Relaxed structures: amorphous Sb30Ge29Te22S19

A learned potential made each cell by melting and quenching, and DFT then relaxed it at 0 K.

A cell of the glass, with its volume free (29 Ge, 19 S, 30 Sb and 22 Te atoms), relaxed in r2SCAN+rVV10:
100
Lattice="14.3208 0 0 0 14.3208 0 0 0 14.3208" pbc="T T T"
Te 9.504 4.533 0.007
Ge 9.73 7.16 0.378
Te 3.249 12.709 0.602
Ge 3.754 7.25 0.836
S 4.43 9.36 0.809
Ge 4.684 0.675 0.857
S 10.467 10.615 1.004
S 9.751 14.258 1.034
S 11.763 7.39 1.311
Sb 13.254 2.666 1.483
Ge 11.425 12.633 1.459
Ge 7.642 7.805 1.581
Te 6.578 11.767 1.58
Ge 5.791 6.084 1.744
S 7.64 2.314 2.339
Sb 1.709 2.453 2.343
Te 1.691 7.099 2.449
Ge 11.546 9.284 2.511
Te 14.03 10.149 2.703
S 12.6 4.635 2.798
Sb 10.224 3.936 3.018
Ge 8.226 0.143 3.069
Ge 7.569 9.83 3.074
Ge 2.393 4.766 3.383
Te 4.663 0.503 3.535
Te 0.153 14.036 3.529
Ge 4.853 4.914 3.696
Ge 5.957 2.705 3.826
Ge 12.189 12.634 3.863
Sb 3.196 10.981 4.049
Te 8.795 6.104 4.064
S 9.007 11.027 4.344
Te 10.73 0.563 4.643
S 6.061 9.141 4.602
Ge 13.183 1.85 5.002
Sb 10.406 9.027 5.031
Ge 13.938 9.393 5.223
Te 12.986 6.913 5.368
S 4.816 12.085 5.625
Sb 1.158 12.42 5.635
Sb 1.087 4.475 5.693
Sb 5.339 6.146 6.037
Sb 2.153 9.095 5.967
Sb 7.331 2.967 6.053
Sb 12.173 10.988 6.4
Te 11.131 4.056 6.471
Ge 2.685 6.446 6.531
Te 7.325 0.202 6.645
Sb 6.787 10.584 6.614
Te 2.881 2.443 6.683
Sb 3.394 13.075 7.418
Sb 13.652 0.771 7.525
Sb 10.972 14.051 7.726
Sb 5.138 3.811 7.757
Ge 12.325 7.321 7.924
Sb 9.665 6.918 8.124
Ge 13.055 3.346 8.193
Ge 2.836 10.451 8.219
Sb 9.539 2.199 8.328
Te 5.103 9.007 8.39
Te 9.075 9.722 8.691
Te 13.018 9.674 8.769
Te 2.086 6.838 9.036
Ge 6.057 0.329 9.05
S 6.182 12.261 9.078
Sb 13.804 5.818 9.666
S 11.329 2.995 9.918
Te 7.234 5.676 10.313
Ge 6.714 10.276 10.306
S 11.45 13.629 10.305
Ge 9.109 12.951 10.384
Sb 1.821 3.673 10.473
Ge 1.881 10.268 10.519
Te 8.14 1.161 10.785
Te 0.27 12.313 10.758
Sb 9.946 6.007 10.923
Sb 2.832 14.314 11.108
Te 4.359 2.411 11.167
S 4.223 6.287 11.538
S 13.355 7.676 11.474
Ge 11.315 1.263 11.593
Sb 14.032 2 11.704
S 3.838 10.351 11.653
Ge 1.018 8.498 12.067
Te 9.591 8.414 12.366
S 8.975 11.957 12.546
Sb 4.722 12.52 12.461
Ge 6.209 6.485 12.618
Sb 12.862 10.972 12.673
Ge 1.459 4.648 12.978
Ge 2.596 6.802 13.022
Sb 13.204 4.184 13.366
Sb 1.451 0.662 13.56
Sb 6.542 9.071 13.707
S 6.594 0.395 13.798
S 0.477 9.893 13.753
S 12.932 12.995 14.125
Sb 3.171 2.956 14.214
Sb 6.528 4.303 14.205
Ge 8.11 13.104 14.232

A cell of the glass, with its volume free (29 Ge, 19 S, 30 Sb and 22 Te atoms), relaxed in r2SCAN+rVV10:
100
Lattice="14.3812 0 0 0 14.3812 0 0 0 14.3812" pbc="T T T"
Ge 13.567 10.071 0.042
Te 8.359 0.756 0.273
Te 13.952 5.958 0.366
Sb 3.123 2.48 0.596
Ge 3.415 10.202 0.596
Ge 1.159 11.528 0.649
Ge 12.111 14.258 0.635
S 8.083 11.023 0.924
S 12.144 2.131 1.042
Ge 2.242 6.584 1.003
Te 9.079 6.465 1.139
Sb 9.865 2.855 1.409
Te 4.975 13.375 1.516
S 1.492 0.762 1.74
Te 5.585 8.003 1.785
Sb 11.725 9.462 1.857
Sb 5.477 1.828 2.247
Ge 12.929 7.171 2.513
S 1.694 8.304 2.593
Sb 7.672 9.598 2.909
S 1.125 11.849 2.91
Ge 2.822 3.797 2.959
Te 11.89 13.053 3.01
Sb 10.891 5.554 3.129
Ge 2.63 13.567 3.273
S 0.6 3.857 3.377
Sb 9.129 13.545 3.573
Te 6.529 4.947 3.656
S 5.886 11.07 3.827
Te 9.043 1.925 4.011
Sb 3.855 8.339 3.972
S 3.819 2.067 4.083
Ge 4.057 5.627 4.131
Ge 0.318 7.211 4.344
Sb 12.301 1.857 4.845
Sb 9.504 7.17 5.062
Te 13.407 9.52 5.156
S 1.247 0.668 5.705
Sb 0.435 3.094 5.715
Te 6.162 14.339 5.694
S 9.839 10.78 5.821
Ge 6.131 11.74 5.954
Ge 10.193 13.061 6.035
S 3.376 5.088 6.23
Sb 6.859 3.609 6.262
Te 6.275 7.877 6.413
Ge 12.503 14.046 6.519
Ge 11.091 3.55 6.611
Ge 9.105 5.003 6.623
Sb 12.934 5.492 6.725
Te 3.687 11.191 6.76
Sb 0.394 12.396 6.816
Sb 11.608 8.054 6.861
Ge 8.12 10.936 7.336
Sb 2.793 0.67 7.658
Sb 5.269 5.502 7.738
Ge 4.543 9.093 7.996
Ge 7.161 0.221 8.093
S 8.899 13.031 8.075
Sb 14.339 9.953 8.601
Ge 12.403 0.77 8.71
Ge 10.568 2.391 8.744
Ge 8.059 2.459 8.704
Te 2.451 7.789 8.701
S 1.955 2.739 8.879
S 1.28 13.551 8.857
Sb 9.766 6.207 8.981
Ge 7.901 9.126 9.234
Te 11.86 11.364 9.165
Ge 14.034 2.644 9.252
Sb 13.618 5.258 9.468
Te 5.357 13.489 9.598
S 5.724 9.721 9.789
S 4.965 3.272 10.268
Sb 11.138 4.251 10.556
Te 7.716 6.365 10.926
Ge 6.983 2.431 10.971
Sb 12.817 13.857 10.989
Te 0.992 10.778 11.161
Ge 2.375 2.161 11.297
Sb 4.506 5.491 11.342
Ge 3.175 9.216 11.318
Ge 11.272 10.166 11.406
Te 8.703 10.908 11.389
S 10.537 0.08 11.637
Te 13.951 2.128 11.845
Sb 11.524 7.581 11.912
Sb 6.705 14.33 11.992
Te 1.918 4.681 12.098
Sb 8.108 4.113 12.709
Sb 14.257 8.078 12.707
Te 4.695 11.198 12.737
S 12.205 11.376 13.086
Sb 4.087 13.961 13.277
Sb 7.919 9.266 13.583
Ge 10.126 13.299 13.639
S 2.752 8.242 13.717
Te 5.623 4.842 13.885
Ge 10.386 8.325 14.224
Sb 0.389 13.981 14.204

A cell of the glass, with its volume free (29 Ge, 19 S, 30 Sb and 22 Te atoms), relaxed in r2SCAN+rVV10:
100
Lattice="14.4154 0 0 0 14.4154 0 0 0 14.4154" pbc="T T T"
Te 5.319 12.15 0.019
S 12.623 14.238 0.034
Te 6.971 6.336 0.064
Sb 3.029 7.569 0.246
Te 1.208 3.467 0.268
S 0.61 7.342 0.714
Te 13.947 10.787 0.773
Ge 10.076 10.789 0.93
Ge 11.896 9.14 1.387
S 8.085 9.836 1.543
Ge 8.882 7.599 1.591
Te 4.04 0.422 1.727
Ge 3.031 4.882 1.726
Sb 12.8 2.478 1.798
Ge 12.848 13.067 2.093
Sb 4.602 8.793 2.355
Te 9.876 12.97 2.4
Sb 11.669 6.26 2.488
Sb 5.735 6.121 2.568
Te 0.388 0.817 2.97
S 9.866 4.467 3.011
Sb 6.293 2.848 3.295
Ge 13.565 4.531 3.317
Sb 10.372 2.008 3.351
Sb 3.415 2.665 3.446
Ge 1.35 5.673 3.437
Te 2.149 12.129 3.719
Sb 6.491 14.355 3.878
Sb 0.719 8.242 4.018
Te 7.749 7.336 4.185
S 12.654 10.792 4.484
S 5.963 11.237 4.69
Sb 3.448 8.359 4.908
S 9.2 10.46 5.051
Ge 13.586 0.203 5.272
Ge 9.341 5.329 5.272
S 10.951 7.157 5.284
S 6.598 4.004 5.455
Ge 13.014 4.068 5.623
Te 2.663 4.819 5.674
Te 8.756 14.077 5.705
Sb 4.465 0.58 5.82
Sb 3.733 11.095 5.778
Sb 11.555 1.873 6.006
Sb 14.158 12.028 5.973
Sb 11.209 10.045 6.41
Ge 7.551 11.251 6.479
Ge 12.494 6.277 6.626
Te 0.137 7.879 6.737
Ge 0.644 3.661 6.879
Ge 5.164 6.853 6.931
Ge 6.066 2.394 6.954
Te 1.047 0.995 7.06
S 6.456 8.877 7.376
Sb 8.58 1.774 7.615
Te 11.917 12.361 7.917
Te 5.365 13.249 7.869
S 8.927 5.672 8.37
S 3.585 7.272 8.631
Ge 4.943 3.461 8.92
Ge 6.764 5.762 8.908
S 11.876 3.656 8.951
Ge 12.076 5.884 9.023
Ge 0.852 4.439 9.195
S 3.362 1.877 9.295
Ge 3.204 5.224 9.378
Ge 7.288 9.034 9.446
Sb 8.636 13.98 9.408
S 9.551 9.147 9.456
Te 2.017 10.94 9.515
Sb 14.31 0.197 9.671
S 14.144 6.272 9.884
Ge 4.398 0.001 10.042
Sb 9.876 6.828 10.356
Te 6.179 11.097 10.64
Te 11.008 0.464 10.712
S 6.73 7.247 10.692
Ge 2.154 13.353 10.659
Ge 0.413 2.601 10.782
Ge 3.927 9.517 10.911
Ge 6.726 0.624 10.981
Te 6.659 3.29 10.974
Ge 11.015 3.187 11.099
Sb 0.565 9.428 11.52
Te 3.502 5.351 11.975
S 13.16 3.036 12.206
Ge 2.335 3.033 12.313
Sb 13.51 11.73 12.55
S 3.725 1.338 12.662
Sb 9.633 11.855 12.873
Sb 2.784 10.356 13.238
Sb 1.595 13.037 13.246
Sb 14.299 5.69 13.35
Te 11.239 8.208 13.356
Sb 7.145 10.298 13.468
Sb 7.14 0.04 13.586
Sb 11.535 5.449 14.126
Te 9.306 1.969 14.173
Sb 5.342 2.174 14.335
Ge 10.371 14.021 14.399

A cell of the glass, with its volume free (29 Ge, 19 S, 30 Sb and 22 Te atoms), relaxed in r2SCAN+rVV10:
100
Lattice="14.2537 0 0 0 14.2537 0 0 0 14.2537" pbc="T T T"
Sb 13.133 4.548 0.065
Sb 5.103 9.523 0.123
Sb 12.933 8.906 0.737
Ge 10.706 3.078 0.838
Te 8.938 13.36 0.952
Te 4.34 13.335 1.11
Sb 6.467 1.317 1.396
S 9.452 9.721 1.423
Te 12.222 0.903 1.475
Sb 1.078 5.826 1.48
S 10.044 6.041 1.46
Te 4.693 7.213 1.748
Ge 8.329 7.654 1.701
Sb 1.366 8.733 1.718
Ge 5.573 11.198 2.148
Te 4.31 3.116 2.361
Sb 2.331 0.401 2.775
Sb 12.574 11.893 2.789
Te 8.841 2.926 2.864
Te 1.099 11.903 2.971
Ge 7.643 12.39 2.972
Sb 11.977 9.097 3.522
S 0.475 2.614 3.581
Sb 10.82 1.124 3.906
Ge 1.864 4.451 4.073
Ge 4.799 8.284 4.132
S 4.583 10.555 4.096
S 12.262 4.968 4.241
S 14.178 8.091 4.271
Te 6.636 0.294 4.405
S 8.798 8.071 4.428
S 8.916 11.589 4.612
Ge 12.833 2.808 4.802
Ge 14.193 5.943 5.119
Ge 9.811 5.117 5.239
Sb 3.683 0.255 5.333
Te 6.827 4.862 5.335
S 3.117 7.288 5.286
Ge 6.806 7.518 5.37
Ge 3.123 2.973 5.919
Sb 1.812 10.452 6.027
Te 12.474 12.972 6.179
Ge 12.373 10.204 6.295
Sb 7.254 12.399 6.358
S 10.177 3.095 6.475
Sb 1.097 13.219 6.45
Ge 9.407 8.372 6.612
Ge 8.106 2.236 6.969
Ge 4.899 4.295 7.068
S 10.261 6.417 7.204
S 7.265 8.657 7.268
Sb 13.53 3.201 7.464
Sb 4.087 6.808 7.537
S 10.406 10.138 7.52
Te 4.104 10.78 7.631
Te 9.158 14 7.675
Sb 13.567 6.141 7.764
Ge 1.871 3.005 8.085
Te 0.114 9.508 8.096
Te 5.158 0.314 8.267
Ge 7.516 6.068 8.922
Sb 1.856 5.572 9.05
Ge 0.802 13.523 9.105
Sb 12.393 13.59 9.131
Sb 11.498 2.143 9.277
S 7.067 11.182 9.263
Sb 8.244 3.485 9.545
Sb 5.39 3.195 9.557
Sb 2.386 1.208 10.012
Ge 9.106 12.131 10.043
Ge 5.87 12.883 10.104
Te 9.259 7.696 10.307
Sb 3.239 10.068 10.278
S 11.929 4.884 10.446
Ge 0.897 11.469 10.505
Te 5.523 6.03 10.955
Sb 12.667 10.521 10.967
S 4.258 12.073 11.44
Te 7.705 14.082 11.541
Ge 0.569 2.28 11.634
Sb 0.158 4.939 11.74
Te 13.983 8.148 11.67
Te 12.501 1.088 11.805
Ge 10.464 5.848 11.845
Ge 7.082 8.808 11.825
Ge 8.796 4.03 12.137
S 8.564 10.718 12.346
Te 5.473 2.261 12.877
S 9.476 2.235 13.273
Sb 6.62 4.93 13.338
Sb 2.607 5.717 13.318
Sb 2.243 9.262 13.271
Te 1.221 12.043 13.349
S 8.128 7.459 13.501
Ge 10.002 9.122 13.529
Ge 7.136 12.189 13.51
Sb 12.636 11.586 13.79
Te 1.408 1.58 14.023
Ge 11.486 6.626 14.065
Ge 3.369 3.289 14.153

A cell of the glass, with its volume free (29 Ge, 19 S, 30 Sb and 22 Te atoms), relaxed in r2SCAN+rVV10:
100
Lattice="14.2687 0 0 0 14.2687 0 0 0 14.2687" pbc="T T T"
S 10.08 3.906 0.053
Ge 6.917 11.852 0.276
Sb 2.17 13.072 0.276
Sb 1.688 9.733 0.528
S 9.83 10.027 0.669
Ge 2.86 1.364 0.914
S 13.044 3.023 1.137
Te 9.584 13.941 1.097
Ge 5.328 0.921 1.178
S 0.845 5.978 1.789
Te 8.095 6.691 1.774
Sb 12.635 0.059 2.391
Sb 10.856 6.867 2.542
Sb 3.674 7.519 2.508
Ge 0.073 4.043 2.664
Te 12.784 11.471 2.759
Ge 1.875 2.38 2.933
Sb 6.49 11.683 2.928
S 7.881 2.995 3.04
Sb 9.922 11.188 3.044
Sb 5.271 5.104 3.105
Sb 3.816 13.197 3.089
Sb 6.922 0.808 3.476
Ge 5.527 9.301 3.523
Te 2.264 11.036 3.894
S 10.775 4.901 4.029
Te 0.697 0.391 4.148
Ge 9.889 2.412 4.086
Ge 7.544 8.035 4.106
Ge 9.916 8.774 4.306
Ge 3.578 3.386 4.38
Ge 13.093 4.838 4.742
Ge 2.284 7.288 4.865
Te 14.015 8.218 4.922
Sb 4.69 1.097 5.342
Te 6.781 5.919 5.427
Te 10.282 13.347 5.384
Ge 4.199 10.175 5.453
S 12.577 2.656 5.616
Te 2.073 4.843 6.042
Ge 7.598 12.939 6.097
Sb 14.07 10.828 6.231
S 9.01 2.704 6.316
S 3.327 8.412 6.54
Ge 0.178 2.079 6.991
Ge 11.919 4.558 7.019
Sb 10.033 8.815 7.007
Te 7.589 10.248 6.995
Ge 9.806 0.885 7.293
Te 2.123 13.281 7.305
Sb 4.685 12.049 7.414
Te 5.803 3.507 7.574
Sb 11.533 11.168 7.694
S 13.216 0.195 7.898
Ge 0.737 7.709 8.19
S 7.947 14.159 8.213
Sb 4.411 5.864 8.387
S 0.779 10.036 8.372
Sb 3.517 2.102 8.519
S 13.655 3.938 8.536
S 12.801 7.423 8.956
Ge 11.512 1.103 9.109
Sb 8.437 5.138 9.107
Sb 4.027 10.056 9.381
Ge 8.869 12.248 9.419
Ge 12.268 9.478 9.683
Sb 0.622 13.095 9.756
Ge 11.866 3.486 9.948
Sb 2.441 4.426 9.881
Te 6.386 6.435 10.47
S 1.062 1.102 10.569
Sb 6.643 9.901 10.645
Te 4.871 1.007 10.716
Sb 10.652 6.143 10.819
Te 2.118 7.756 10.791
S 8.77 3.115 10.948
S 7.067 12.307 10.909
Te 10.019 8.943 11.031
Te 10.862 13.619 10.957
Te 3.079 12.048 11.279
Sb 4.348 3.683 11.925
S 12.865 3.059 12.037
Te 13.362 10.46 11.974
Sb 7.643 1.094 12.238
Sb 0.021 6.439 12.198
Ge 1.693 10.005 12.222
Sb 8.635 5.037 12.599
Ge 0.334 1.548 12.685
Sb 10.434 1.412 13.235
Ge 2.256 2.963 13.471
Te 5.907 9.549 13.508
Ge 9.255 11.934 13.536
Ge 8.474 8.396 13.836
Ge 12.283 4.623 13.883
Te 4.162 6.079 13.922
S 5.548 13.542 13.865
Ge 1.694 5.311 14.016
Sb 13.691 13.599 14.042
Te 6.558 2.877 14.119
Sb 13.491 8.477 14.11

A cell of the glass, with its volume free (29 Ge, 19 S, 30 Sb and 22 Te atoms), relaxed in r2SCAN+rVV10:
100
Lattice="14.2537 0 0 0 14.2537 0 0 0 14.2537" pbc="T T T"
Sb 5.881 2.461 0.219
Sb 1.955 4.865 0.177
Ge 6.474 5.105 0.25
Sb 11.548 7.78 0.23
S 8.283 11.595 0.219
Ge 3.122 2.438 0.359
Ge 11.957 13.435 0.445
Sb 8.94 13.985 0.377
Te 13.257 1.703 0.58
Te 0.389 12.34 0.785
Te 4.586 12.972 0.755
Ge 4.24 6.048 0.966
Ge 3.863 8.452 1.187
Ge 0.306 9.743 1.333
Te 9.028 8.166 1.469
Ge 6.63 0.056 1.881
S 5.897 9.079 1.872
Sb 8.557 5.444 2.002
S 12.674 9.285 2.365
Te 12.29 5.311 2.516
Sb 2.466 1.072 2.615
Ge 2.256 9.413 2.809
Sb 1.034 5.468 2.852
Sb 5.196 2.109 3.188
Te 9.104 1.874 3.446
Sb 12.63 2.418 3.378
S 9.273 12.084 3.425
Ge 7.03 12.409 3.403
Sb 4.262 5.288 3.571
Sb 3.332 11.755 3.554
Ge 5.65 10.366 3.714
Ge 1.014 2.962 3.796
Te 12.264 13.675 4.048
Ge 6.875 5.947 4.057
Ge 8.484 9.615 4.448
Sb 13.044 10.88 4.715
Ge 9.699 13.857 4.83
Ge 7.128 2.48 5.052
Ge 11.591 5.591 5.288
Sb 1.431 8.678 5.296
S 6.261 13.363 5.286
Te 11.136 8.805 5.384
S 7.395 7.635 5.522
S 7.35 4.582 5.762
Sb 3.675 6.933 5.861
S 1.482 0.219 5.978
Ge 5.373 8.999 5.951
Ge 1.743 2.444 6.099
S 3.966 2.794 6.181
S 13.69 5.919 6.176
Te 11.556 2.925 6.404
Te 2.945 10.842 6.36
S 8.232 10.755 6.541
Ge 8.084 13.417 6.887
Sb 13.361 0.217 7.087
Ge 4.502 0.804 7.316
Te 7.241 1.684 7.504
Te 13.683 11.534 7.529
Ge 9.984 9.832 7.653
Ge 13.011 4.572 7.918
Ge 0.747 3.168 8.27
Te 10.528 14.246 8.508
Te 9.392 5.524 8.682
Sb 5.631 9.117 8.69
Sb 6.17 12.103 8.772
Sb 1.215 7.473 8.917
Sb 4.004 6.187 8.962
S 0.068 1.217 9.169
S 4.011 2.046 9.245
Sb 11.277 11.652 9.227
Sb 8.478 8.257 9.372
Te 12.532 8.522 9.627
Sb 2.561 9.78 9.931
Ge 11.914 5.633 10.032
Sb 2.307 4.146 10.221
Sb 7.607 4.094 10.407
Te 8.315 11.257 10.429
S 4.318 12.824 10.562
Sb 0.544 11.677 10.743
S 0.583 5.983 10.798
Ge 4.26 0.789 11.035
Te 11.949 2.969 11.06
Sb 9.007 0.133 11.683
Ge 13.294 9.755 11.801
Ge 9.468 2.769 11.898
Te 4.412 6.463 11.88
S 6.118 1.562 11.999
Te 11.804 13.719 11.979
Ge 6.969 5.98 12.234
Sb 8.557 8.128 12.323
Te 2.054 1.279 12.442
S 5.749 9.791 12.457
S 10.385 6.516 12.558
Sb 3.28 9.46 12.855
Sb 6.453 12.094 12.871
Sb 2.343 12.293 12.904
Te 11.208 10.391 13.22
Te 0.469 8.166 13.429
Ge 11.919 3.929 13.745
S 9.703 3.187 14.108
